Relaxed structures from a DFT study of interstitial H near the interface of SiO2 on Si0.5Ge0.5(001) strained to Si

They can include metastable forms and reference structures, such as a clean host or a free molecule. Learned potentials proposed many of the starting structures, and made any amorphous part.

A periodic cell (Ge44H7O69Si89, charge -1), relaxed in r2SCAN:
209
Lattice="10.8886 0 0 0 10.8886 0 0.5626 0.159 30.5215" pbc="T T T"
O 2.871 8.155 0.127
O 8.388 2.659 0.245
Si 4.402 4.145 0.637
Si 1.699 7.082 0.593
Si 3.945 9.314 0.627
Si 1.325 1.237 0.708
Si 9.143 9.099 0.746
Si 7.287 1.541 0.765
Si 9.454 3.776 0.839
Si 7.505 7.346 0.758
Si 2.807 5.393 1.874
Ge 5.625 8.221 1.947
Si 8.323 5.493 1.989
Ge 0.147 8.233 1.963
Si 2.824 10.878 1.995
Ge 5.73 2.802 2.051
Si 8.279 10.814 2.114
Ge 0.112 2.629 2.177
Ge 4.212 6.759 3.319
Ge 4.227 1.386 3.359
Si 1.54 4.08 3.399
Ge 9.72 6.79 3.425
Si 1.51 9.551 3.424
Si 7.03 4.169 3.474
Si 6.883 9.547 3.489
Ge 9.622 1.257 3.555
Si 2.9 2.765 4.791
Si 8.327 2.765 4.848
Ge 5.577 5.444 4.848
Si 2.891 8.182 4.753
Si 8.305 8.173 4.795
Ge 0.181 5.401 4.852
Ge 0.16 10.805 4.917
Ge 5.523 10.885 4.873
Ge 1.554 1.383 6.218
Ge 6.963 1.392 6.228
Si 4.206 4.088 6.243
Ge 1.58 6.82 6.221
Si 4.187 9.479 6.247
Si 9.621 9.477 6.249
Si 9.672 4.067 6.251
Ge 6.953 6.862 6.263
Si 8.288 5.396 7.601
Ge 0.14 8.159 7.647
Si 2.834 10.834 7.607
Si 8.334 10.894 7.591
Ge 0.19 2.768 7.659
Ge 5.585 2.757 7.661
Si 2.91 5.454 7.656
Ge 5.716 8.372 7.737
Ge 4.146 1.352 9.005
Ge 9.665 1.368 9.037
Ge 9.654 6.716 9.024
Ge 4.267 6.869 9.029
Si 1.516 9.518 9.046
Si 1.58 4.101 9.052
Si 6.985 4.088 9.062
Si 7.192 9.779 9.306
H 8.098 10.666 10.294
Si 2.88 2.742 10.448
Si 8.331 8.079 10.423
Si 2.858 8.19 10.443
Si 8.3 2.734 10.464
Ge 5.588 5.416 10.459
Ge 11.042 5.36 10.455
Ge 11.022 10.835 10.46
Ge 5.465 10.907 10.481
Ge 1.533 6.779 11.845
Si 9.581 9.472 11.796
Ge 1.556 1.341 11.852
Ge 6.879 1.404 11.875
Si 4.215 4.071 11.867
Si 9.652 4.05 11.88
Ge 7.002 6.772 11.882
Si 4.13 9.56 11.879
Ge 10.96 8.132 13.204
Ge 5.587 8.239 13.193
Si 8.2 10.795 13.153
Ge 11.061 2.712 13.263
Si 2.901 5.41 13.25
Si 8.339 5.393 13.304
Si 2.844 10.88 13.346
Ge 5.558 2.807 13.383
Ge 9.588 1.227 14.495
Si 1.587 4.066 14.649
Ge 4.267 6.846 14.621
Si 1.449 9.43 14.577
Si 6.913 9.535 14.671
Ge 4.169 1.395 14.824
Si 7.015 4.139 14.763
Ge 9.649 6.778 14.751
Si 10.922 10.712 15.866
Si 8.371 2.641 15.97
Si 2.806 8.159 15.976
Ge 11.128 5.381 16.09
Ge 5.812 5.708 16.127
Si 8.27 8.23 16.076
Si 3.021 2.99 16.217
Ge 5.614 10.883 16.179
O 1.07 0.882 16.571
Si 10.074 3.603 17.242
Si 7.314 1.154 17.428
Si 4.231 4.594 17.361
Si 1.832 6.569 17.396
Si 3.98 9.595 17.366
Si 9.433 9.745 17.376
Si 0.801 2 17.71
O 2.296 2.648 17.712
Ge 6.948 7.181 17.774
O 3.066 5.622 17.926
O 8.403 10.913 17.937
H 3.064 10.539 18.069
O 5.014 3.962 18.647
H 9.65 3.988 18.601
O 6.814 1.999 18.739
O 1.118 7.199 18.722
O 9.997 8.954 18.708
Si 5.35 8.552 18.891
O 11.226 1.199 19.043
Si 6.329 3.399 19.388
O 7.551 4.474 19.433
Si 10.644 7.66 19.447
O 9.605 6.404 19.48
Si 8.017 6.029 19.65
O 5.951 9.844 19.744
O 4.773 7.526 20.052
Si 10.936 1.232 20.625
O 5.866 3.107 20.897
O 11.056 8.127 20.945
O 9.346 1.175 20.991
O 0.681 2.601 21.174
O 7.753 6.334 21.244
Si 5.653 10.407 21.235
O 4.659 0.788 21.301
O 0.714 10.774 21.253
O 3.272 2.973 21.517
Si 4.73 2.345 21.745
Si 4.579 7.67 21.655
O 1.601 4.969 21.901
Si 10.945 9.433 21.889
O 7.05 10.898 21.86
O 3.052 7.274 22.011
Si 8.609 0.254 22.115
Si 1.794 3.349 22.064
O 4.949 9.199 22.07
O 9.365 9.711 22.145
O 5.532 6.672 22.49
Si 7.032 6.111 22.681
Si 2.341 6.073 22.825
O 7.011 4.55 23.14
O 5.219 2.53 23.282
O 0.797 9.16 23.292
O 8.761 0.974 23.548
O 1.533 2.831 23.57
O 3.484 5.241 23.616
O 1.347 6.684 23.937
O 7.724 6.962 23.876
Si 6.223 3.503 24.105
H 1.99 3.241 24.312
Si 0.679 8.057 24.462
O 10.033 7.745 24.771
Si 8.113 1.21 25.001
O 7.225 2.564 24.955
O 5.363 4.375 25.166
Si 3.936 5.121 25.152
Si 8.596 7.215 25.215
O 7.211 10.8 25.413
O 2.77 4.201 25.812
O 4.05 6.58 25.823
O 1.382 8.605 25.79
O 9.343 1.438 26.023
O 8.739 5.81 26.024
O 7.967 8.362 26.179
O 5.45 8.836 26.199
Si 6.896 9.558 26.418
H 2.832 10.599 26.357
O 0.786 2.68 26.66
Si 4.562 7.668 26.912
Si 2.158 9.435 26.941
Si 10.182 2.232 27.148
Si 2.061 3.562 27.118
O 9.387 3.611 27.487
Si 8.996 5.189 27.501
O 3.273 8.407 27.558
O 3.152 2.619 27.841
O 5.313 4.165 27.915
O 6.934 10.182 27.916
O 5.441 6.844 28.005
O 1.651 4.78 28.082
O 1.103 9.95 28.055
O 5.41 1.46 28.246
O 10.214 6.037 28.186
O 7.628 5.354 28.339
O 10.371 1.184 28.372
Si 4.601 2.831 28.525
Si 6.043 5.457 28.599
Si 6.18 0.237 28.998
Si 0.607 5.535 29.059
Si 11.034 10.761 29.081
O 9.919 9.746 29.683
O 1.427 6.726 29.778
H 7.766 7.282 29.847
O 5.117 10.211 29.808
O 7.267 0.923 29.967
O 4.453 3.135 30.107
O 10.926 4.462 30.109
H 2.449 2.294 30.221
O 5.761 5.396 30.197
O 0.97 0.328 30.384

A periodic cell (Ge44H7O69Si89, charge -1), relaxed in r2SCAN:
209
Lattice="10.8886 0 0 0 10.8886 0 0.5626 0.159 30.5215" pbc="T T T"
O 2.868 8.15 0.122
O 8.385 2.65 0.236
Si 4.409 4.141 0.638
Si 1.698 7.077 0.59
Si 3.941 9.31 0.62
Si 1.332 1.235 0.718
Si 9.146 9.101 0.746
Si 7.286 1.534 0.767
Si 9.45 3.768 0.829
Si 7.513 7.346 0.754
Si 2.807 5.387 1.87
Ge 5.628 8.224 1.934
Si 8.315 5.479 1.981
Ge 0.146 8.227 1.961
Si 2.833 10.872 2.002
Ge 5.728 2.795 2.057
Si 8.283 10.814 2.118
Ge 0.106 2.626 2.173
Ge 4.216 6.761 3.304
Ge 4.24 1.372 3.377
Si 1.539 4.072 3.395
Ge 9.721 6.769 3.408
Si 1.505 9.549 3.42
Si 7.037 4.15 3.48
Si 6.869 9.556 3.482
Ge 9.609 1.276 3.561
Si 2.888 8.171 4.739
Si 2.894 2.753 4.791
Ge 0.184 5.393 4.85
Ge 5.565 5.428 4.831
Si 8.306 8.173 4.752
Ge 5.589 0.045 4.911
Si 8.288 2.736 4.885
Ge 0.149 10.807 4.901
Ge 1.541 1.375 6.225
Si 4.221 4.056 6.239
Si 9.657 4.066 6.238
Ge 1.604 6.794 6.216
Ge 6.98 6.83 6.22
Si 9.642 9.432 6.202
Si 4.164 9.526 6.198
Ge 7.107 1.284 6.372
Ge 5.634 2.738 7.628
Si 2.896 5.398 7.636
Si 8.305 5.407 7.615
Ge 0.166 8.155 7.619
Ge 5.557 8.216 7.621
Si 2.843 10.852 7.625
Ge 0.158 2.764 7.655
Si 8.53 10.618 7.883
H 9.473 9.662 8.794
Ge 4.175 1.387 9
Ge 9.645 6.781 9.02
Si 1.493 9.542 9.038
Ge 9.65 1.427 9.109
Si 1.548 4.09 9.051
Si 6.966 4.111 9.052
Ge 4.197 6.813 9.057
Si 6.873 9.529 9.093
Si 2.886 2.759 10.446
Ge 11.023 5.392 10.443
Si 2.846 8.226 10.439
Si 8.296 8.189 10.384
Si 8.292 2.806 10.482
Ge 5.607 5.442 10.476
Ge 5.508 10.911 10.452
Ge 11.034 10.881 10.484
Ge 1.534 6.792 11.835
Si 9.596 9.504 11.804
Ge 1.579 1.364 11.87
Ge 6.91 1.411 11.862
Si 4.223 4.088 11.862
Si 9.664 4.088 11.897
Ge 7.032 6.825 11.874
Si 4.155 9.579 11.868
Si 2.906 5.427 13.249
Ge 10.953 8.134 13.2
Ge 5.592 8.252 13.193
Si 8.219 10.817 13.169
Ge 11.075 2.74 13.265
Si 8.342 5.426 13.304
Si 2.869 10.899 13.343
Ge 5.563 2.804 13.368
Ge 9.602 1.261 14.501
Ge 4.267 6.866 14.619
Si 1.451 9.453 14.558
Si 1.592 4.092 14.655
Si 7.02 4.152 14.747
Si 6.912 9.554 14.669
Ge 4.18 1.409 14.831
Ge 9.646 6.797 14.763
Si 10.93 10.731 15.861
Si 8.374 2.666 15.972
Si 2.801 8.179 15.968
Ge 11.13 5.401 16.097
Ge 5.814 5.719 16.115
Si 8.268 8.254 16.081
Si 3.026 3.009 16.218
Ge 5.623 10.899 16.186
O 1.082 0.893 16.574
Si 10.081 3.619 17.247
Si 7.321 1.173 17.429
Si 4.236 4.613 17.358
Si 1.836 6.59 17.396
Si 3.98 9.61 17.363
Si 9.44 9.765 17.374
Si 0.808 2.012 17.711
O 2.301 2.663 17.713
Ge 6.948 7.191 17.769
O 3.074 5.645 17.921
O 8.418 10.939 17.936
H 3.069 10.556 18.068
O 5.02 3.983 18.644
H 9.663 4 18.609
O 6.816 2.014 18.74
O 1.125 7.217 18.724
O 10.005 8.972 18.704
Si 5.346 8.558 18.887
O 11.232 1.211 19.044
Si 6.331 3.415 19.388
O 7.555 4.487 19.43
Si 10.648 7.676 19.444
O 9.608 6.42 19.471
Si 8.021 6.042 19.647
O 5.95 9.849 19.738
O 4.771 7.532 20.048
Si 10.94 1.239 20.625
O 5.864 3.121 20.894
O 11.057 8.137 20.944
O 9.349 1.18 20.989
O 0.683 2.608 21.177
O 7.76 6.345 21.241
Si 5.657 10.412 21.231
O 4.667 0.796 21.297
O 0.718 10.781 21.252
O 3.274 2.974 21.522
Si 4.735 2.352 21.745
Si 4.582 7.675 21.652
O 1.607 4.974 21.9
Si 10.951 9.441 21.891
O 7.056 10.899 21.852
O 3.056 7.278 22.01
Si 8.613 0.26 22.114
Si 1.796 3.354 22.067
O 4.951 9.204 22.064
O 9.371 9.718 22.148
O 5.537 6.676 22.483
Si 7.038 6.118 22.678
Si 2.346 6.077 22.826
O 7.019 4.556 23.135
O 5.23 2.536 23.28
O 0.806 9.165 23.29
O 8.759 0.981 23.546
O 1.532 2.838 23.574
O 3.488 5.245 23.617
O 1.35 6.687 23.935
O 7.729 6.97 23.872
Si 6.233 3.511 24.104
H 1.993 3.243 24.316
Si 0.684 8.061 24.461
O 10.037 7.752 24.767
Si 8.116 1.214 25.002
O 7.232 2.571 24.956
O 5.372 4.384 25.162
Si 3.942 5.123 25.154
Si 8.6 7.22 25.212
O 7.212 10.805 25.412
O 2.78 4.195 25.811
O 4.052 6.581 25.825
O 1.39 8.607 25.787
O 9.349 1.437 26.02
O 8.742 5.814 26.019
O 7.971 8.368 26.176
O 5.454 8.835 26.197
Si 6.899 9.561 26.417
H 2.838 10.602 26.354
O 0.791 2.68 26.656
Si 4.566 7.669 26.914
Si 2.163 9.438 26.939
Si 10.187 2.233 27.145
Si 2.066 3.561 27.117
O 9.39 3.612 27.478
Si 8.998 5.191 27.495
O 3.277 8.411 27.558
O 3.152 2.619 27.845
O 5.312 4.167 27.913
O 6.936 10.182 27.915
O 5.444 6.845 28.006
O 1.104 9.952 28.047
O 1.652 4.784 28.075
O 5.414 1.461 28.24
O 10.216 6.038 28.18
O 7.63 5.353 28.332
O 10.378 1.188 28.371
Si 4.605 2.83 28.524
Si 6.045 5.457 28.599
Si 6.177 0.236 28.997
Si 0.606 5.532 29.054
Si 11.042 10.765 29.079
O 9.927 9.753 29.685
O 1.424 6.721 29.777
H 7.774 7.285 29.842
O 5.106 10.21 29.798
O 7.259 0.915 29.973
O 4.464 3.131 30.106
O 10.922 4.454 30.097
H 2.465 2.3 30.244
O 5.767 5.392 30.197
O 0.991 0.329 30.374

A periodic cell (Ge44H7O69Si89, net moment 1 μB), relaxed in r2SCAN:
209
Lattice="10.8886 0 0 0 10.8886 0 0.5626 0.159 30.5215" pbc="T T T"
O 2.877 8.139 0.13
O 8.39 2.646 0.246
Si 4.404 4.126 0.619
Si 1.704 7.064 0.58
Si 3.948 9.301 0.618
Si 1.329 1.217 0.694
Si 7.518 7.318 0.737
Si 9.15 9.071 0.719
Si 7.292 1.521 0.751
Si 9.46 3.76 0.833
Si 2.812 5.373 1.858
Ge 5.644 8.206 1.919
Ge 5.728 2.779 2.036
Si 8.323 5.472 1.986
Ge 0.149 8.211 1.951
Si 2.821 10.859 1.994
Si 8.288 10.783 2.087
Ge 0.123 2.611 2.164
Ge 4.236 6.741 3.277
Ge 4.226 1.371 3.353
Si 1.545 4.063 3.385
Ge 9.723 6.771 3.417
Si 1.502 9.53 3.418
Ge 9.635 1.215 3.523
Si 7.032 4.134 3.461
Si 6.889 9.532 3.471
Si 2.918 8.16 4.704
Si 2.897 2.748 4.785
Si 8.337 2.712 4.811
Ge 0.184 5.377 4.837
Ge 5.569 5.413 4.82
Si 8.316 8.173 4.783
Ge 0.153 10.782 4.922
Ge 5.543 10.88 4.862
Ge 1.555 1.36 6.218
Ge 6.978 1.377 6.239
Si 9.677 4.007 6.205
Si 4.206 4.07 6.231
Ge 1.621 6.798 6.164
Ge 6.982 6.812 6.213
Si 4.166 9.493 6.213
Si 9.61 9.464 6.27
Si 8.285 5.312 7.536
Si 2.883 5.412 7.636
Ge 0.223 8.166 7.574
Ge 5.589 8.203 7.635
Si 2.844 10.836 7.623
Si 8.3 10.855 7.648
Ge 0.171 2.728 7.658
Ge 5.593 2.759 7.651
Ge 9.916 6.47 8.752
Ge 4.165 1.365 9.014
Si 1.576 4.055 9.049
Ge 9.636 1.35 9.067
Si 6.985 4.087 9.062
Ge 4.205 6.808 9.058
Si 1.51 9.521 9.052
Si 6.892 9.609 9.056
H 8.968 7.505 9.701
Si 2.898 2.745 10.451
Si 8.303 2.755 10.476
Ge 0.201 5.324 10.479
Ge 5.607 5.426 10.47
Si 2.858 8.214 10.455
Ge 5.518 10.925 10.46
Ge 11.025 10.851 10.479
Si 8.079 8.421 10.636
Ge 1.532 6.801 11.848
Ge 1.553 1.373 11.862
Ge 6.903 1.42 11.887
Si 4.219 4.09 11.875
Si 9.644 4.075 11.891
Ge 6.944 6.819 11.934
Si 4.156 9.586 11.869
Si 9.605 9.571 11.902
Ge 10.951 8.129 13.224
Ge 5.543 8.265 13.247
Si 8.209 10.864 13.232
Ge 11.056 2.745 13.275
Si 2.9 5.433 13.262
Si 8.338 5.433 13.303
Si 2.851 10.904 13.334
Ge 5.557 2.818 13.386
Ge 9.582 1.308 14.555
Si 1.441 9.465 14.571
Si 1.584 4.093 14.659
Ge 4.226 6.874 14.662
Si 6.903 9.558 14.695
Ge 4.167 1.411 14.832
Si 7.01 4.174 14.763
Ge 9.636 6.795 14.779
Si 10.919 10.749 15.873
Si 8.361 2.71 16.022
Si 2.773 8.197 16.001
Ge 11.127 5.4 16.105
Ge 5.799 5.735 16.131
Si 8.261 8.255 16.097
Si 3.016 3.012 16.224
Ge 5.607 10.906 16.199
O 1.082 0.905 16.576
Si 10.085 3.636 17.288
Si 7.306 1.183 17.447
Si 4.225 4.616 17.369
Si 1.821 6.595 17.416
Si 3.968 9.622 17.386
Si 9.435 9.772 17.387
Si 0.806 2.014 17.727
O 2.299 2.668 17.719
Ge 6.939 7.196 17.783
O 3.062 5.649 17.925
O 8.404 10.944 17.933
H 3.062 10.575 18.087
O 5.009 3.978 18.646
H 9.705 4.035 18.656
O 1.107 7.209 18.743
O 10 8.977 18.711
O 6.796 2.007 18.761
Si 5.34 8.565 18.903
O 11.225 1.198 19.045
Si 6.317 3.416 19.402
O 7.546 4.484 19.42
O 9.589 6.43 19.479
Si 10.634 7.681 19.464
Si 8.008 6.037 19.659
O 5.948 9.857 19.742
O 4.772 7.532 20.056
Si 10.934 1.239 20.631
O 5.85 3.138 20.908
O 9.343 1.181 20.991
O 11.044 8.144 20.958
O 0.677 2.616 21.161
O 7.741 6.332 21.248
Si 5.652 10.42 21.238
O 4.663 0.804 21.293
O 0.715 10.786 21.263
O 3.263 2.976 21.529
Si 4.576 7.68 21.663
Si 4.723 2.356 21.755
O 1.597 4.981 21.894
Si 10.946 9.449 21.909
O 7.051 10.902 21.858
O 3.049 7.282 22.009
Si 8.607 0.267 22.123
Si 1.782 3.361 22.064
O 4.943 9.211 22.066
O 9.367 9.728 22.167
O 5.53 6.684 22.497
Si 7.026 6.113 22.691
Si 2.339 6.079 22.823
O 7.004 4.553 23.148
O 5.22 2.529 23.29
O 0.806 9.169 23.304
O 8.749 0.997 23.55
O 1.504 2.845 23.567
O 3.482 5.243 23.61
O 1.35 6.688 23.939
O 7.728 6.964 23.877
Si 6.22 3.505 24.116
H 1.964 3.245 24.312
Si 0.683 8.059 24.468
O 10.037 7.748 24.771
Si 8.104 1.213 25.007
O 7.217 2.567 24.974
Si 3.927 5.12 25.149
O 5.355 4.379 25.171
Si 8.602 7.213 25.215
O 7.207 10.796 25.412
O 2.761 4.195 25.804
O 4.036 6.575 25.828
O 1.384 8.599 25.802
O 9.334 1.427 26.034
O 8.746 5.805 26.022
O 7.972 8.357 26.182
O 5.454 8.823 26.189
H 2.845 10.596 26.344
Si 6.897 9.549 26.41
O 0.784 2.665 26.656
Si 4.563 7.662 26.909
Si 2.172 9.436 26.938
Si 10.18 2.223 27.148
Si 2.058 3.549 27.107
O 9.392 3.604 27.493
Si 8.998 5.182 27.496
O 3.284 8.412 27.565
O 3.151 2.607 27.83
O 5.312 4.154 27.911
O 6.93 10.165 27.914
O 5.439 6.835 28.004
O 1.649 4.762 28.081
O 1.126 9.961 28.058
O 5.411 1.45 28.237
O 10.212 6.028 28.192
O 7.629 5.345 28.334
O 10.375 1.181 28.381
Si 4.599 2.819 28.51
Si 6.043 5.447 28.588
Si 6.179 0.227 28.986
Si 0.608 5.523 29.051
Si 11.038 10.753 29.074
O 9.928 9.721 29.663
O 1.431 6.714 29.771
H 7.775 7.246 29.83
O 5.113 10.212 29.811
O 7.268 0.909 29.958
O 4.449 3.117 30.098
O 10.935 4.457 30.117
H 2.455 2.256 30.194
O 5.765 5.38 30.192
O 0.952 0.306 30.402

A periodic cell (Ge44H7O69Si89, net moment 1 μB), relaxed in r2SCAN:
209
Lattice="10.8886 0 0 0 10.8886 0 0.5626 0.159 30.5215" pbc="T T T"
O 2.87 8.149 0.121
O 8.387 2.652 0.239
Si 4.41 4.141 0.62
Si 1.701 7.074 0.575
Si 3.947 9.307 0.606
Si 1.338 1.22 0.698
Si 7.516 7.334 0.747
Si 9.147 9.096 0.733
Si 7.291 1.53 0.754
Si 9.458 3.768 0.819
Si 2.814 5.387 1.865
Ge 0.148 8.224 1.95
Ge 5.632 8.215 1.918
Ge 5.73 2.79 2.044
Si 8.323 5.474 1.983
Si 2.839 10.864 1.995
Si 8.288 10.812 2.112
Ge 0.122 2.623 2.152
Ge 4.223 6.759 3.293
Ge 4.243 1.376 3.364
Si 1.547 4.065 3.381
Ge 9.731 6.77 3.402
Si 1.509 9.539 3.408
Ge 9.627 1.275 3.539
Si 7.029 4.145 3.469
Si 6.873 9.545 3.463
Si 2.894 8.166 4.733
Si 8.303 8.168 4.75
Si 2.899 2.748 4.793
Ge 0.189 5.384 4.84
Ge 5.572 5.429 4.83
Si 8.315 2.738 4.873
Ge 0.161 10.811 4.89
Ge 5.58 10.905 4.899
Ge 1.546 1.373 6.223
Si 4.235 4.049 6.227
Si 9.665 4.072 6.241
Ge 1.616 6.775 6.198
Ge 6.981 6.829 6.22
Si 9.652 9.436 6.177
Si 4.159 9.517 6.204
Ge 7.066 1.312 6.321
Si 8.306 5.412 7.619
Ge 0.178 8.143 7.599
Ge 5.557 8.21 7.622
Si 2.842 10.852 7.628
Ge 5.634 2.732 7.668
Ge 0.165 2.765 7.65
Si 2.908 5.39 7.651
Si 8.538 10.611 7.915
H 9.473 9.679 8.768
Ge 4.16 1.383 9.015
Ge 9.636 6.801 9.017
Si 1.48 9.545 9.031
Ge 9.653 1.45 9.115
Si 1.541 4.095 9.055
Si 6.97 4.123 9.064
Ge 4.192 6.822 9.064
Si 6.854 9.525 9.106
Ge 11.019 5.409 10.447
Si 2.832 8.231 10.448
Si 8.269 8.179 10.411
Si 2.873 2.763 10.46
Si 8.288 2.812 10.499
Ge 5.595 5.446 10.486
Ge 5.501 10.916 10.471
Ge 11.027 10.889 10.493
Ge 1.532 6.793 11.843
Si 9.584 9.506 11.808
Ge 1.577 1.361 11.882
Ge 6.907 1.415 11.874
Si 4.217 4.088 11.871
Si 9.665 4.097 11.904
Ge 7.018 6.813 11.896
Si 4.147 9.579 11.877
Ge 10.949 8.135 13.205
Ge 5.584 8.253 13.206
Si 8.214 10.819 13.181
Ge 11.072 2.74 13.274
Si 2.904 5.428 13.261
Si 8.342 5.423 13.321
Ge 5.559 2.806 13.38
Si 2.867 10.897 13.358
Ge 9.595 1.266 14.509
Ge 4.262 6.866 14.632
Si 1.445 9.452 14.566
Si 1.588 4.092 14.663
Si 6.908 9.555 14.679
Ge 4.178 1.41 14.841
Si 7.015 4.153 14.761
Ge 9.643 6.801 14.773
Si 10.926 10.736 15.868
Si 8.37 2.667 15.985
Si 2.796 8.18 15.977
Ge 11.128 5.402 16.105
Ge 5.813 5.725 16.128
Si 8.266 8.257 16.088
Si 3.023 3.011 16.227
Ge 5.618 10.899 16.196
O 1.082 0.904 16.563
Si 10.08 3.62 17.257
Si 7.317 1.173 17.44
Si 4.234 4.614 17.368
Si 1.833 6.591 17.406
Si 3.973 9.611 17.371
Si 9.44 9.767 17.384
Si 0.806 2.01 17.717
O 2.3 2.663 17.717
Ge 6.949 7.195 17.777
O 3.071 5.646 17.924
O 8.414 10.938 17.938
H 3.06 10.562 18.066
O 5.019 3.98 18.647
H 9.662 4.005 18.617
O 6.811 2.014 18.745
O 1.123 7.22 18.728
O 10.005 8.971 18.706
Si 5.345 8.563 18.895
O 11.225 1.197 19.036
Si 6.33 3.416 19.396
O 7.555 4.488 19.421
O 9.607 6.421 19.469
Si 10.647 7.677 19.454
Si 8.023 6.04 19.653
O 5.947 9.858 19.734
O 4.774 7.532 20.048
Si 10.943 1.238 20.624
O 5.866 3.128 20.902
O 11.055 8.139 20.95
O 9.353 1.184 20.989
O 0.692 2.612 21.152
O 7.758 6.341 21.241
Si 5.658 10.418 21.232
O 4.668 0.802 21.295
O 0.723 10.782 21.252
O 3.277 2.981 21.525
Si 4.582 7.678 21.655
Si 4.735 2.356 21.751
O 7.06 10.903 21.848
O 1.606 4.98 21.89
Si 10.953 9.446 21.898
O 3.055 7.283 22.007
Si 8.615 0.266 22.116
Si 1.794 3.36 22.058
O 4.954 9.208 22.062
O 9.374 9.725 22.154
O 5.537 6.679 22.484
Si 7.037 6.118 22.681
Si 2.345 6.079 22.82
O 7.018 4.558 23.14
O 5.233 2.534 23.285
O 0.81 9.168 23.295
O 8.758 0.99 23.546
O 1.515 2.844 23.561
O 3.489 5.247 23.609
O 1.353 6.688 23.934
O 7.731 6.973 23.869
Si 6.233 3.511 24.109
H 1.974 3.249 24.305
Si 0.687 8.06 24.461
O 10.041 7.75 24.769
Si 8.114 1.216 25.002
O 7.232 2.574 24.966
Si 3.94 5.124 25.145
O 5.369 4.384 25.165
Si 8.603 7.219 25.208
O 7.212 10.805 25.41
O 2.775 4.199 25.803
O 4.049 6.58 25.825
O 1.392 8.603 25.791
O 9.345 1.431 26.028
O 8.741 5.81 26.014
O 7.974 8.364 26.176
O 5.456 8.834 26.193
Si 6.901 9.557 26.408
H 2.838 10.604 26.354
O 0.791 2.675 26.653
Si 4.567 7.669 26.908
Si 2.168 9.437 26.936
Si 10.188 2.231 27.144
Si 2.067 3.558 27.105
O 9.395 3.611 27.485
Si 9 5.189 27.488
O 3.283 8.413 27.561
O 3.156 2.617 27.836
O 5.319 4.166 27.911
O 6.938 10.176 27.912
O 5.445 6.846 28.005
O 1.657 4.774 28.076
O 1.112 9.948 28.054
O 5.42 1.462 28.24
O 10.218 6.039 28.174
O 7.636 5.355 28.334
O 10.385 1.19 28.378
Si 4.606 2.831 28.512
Si 6.051 5.459 28.588
Si 6.182 0.233 28.984
Si 0.609 5.531 29.04
Si 11.043 10.76 29.073
O 9.924 9.747 29.678
O 1.428 6.72 29.769
H 7.784 7.265 29.836
O 5.111 10.213 29.796
O 7.264 0.908 29.969
O 4.457 3.132 30.099
O 10.926 4.464 30.098
H 2.473 2.269 30.212
O 5.773 5.392 30.193
O 0.978 0.31 30.389
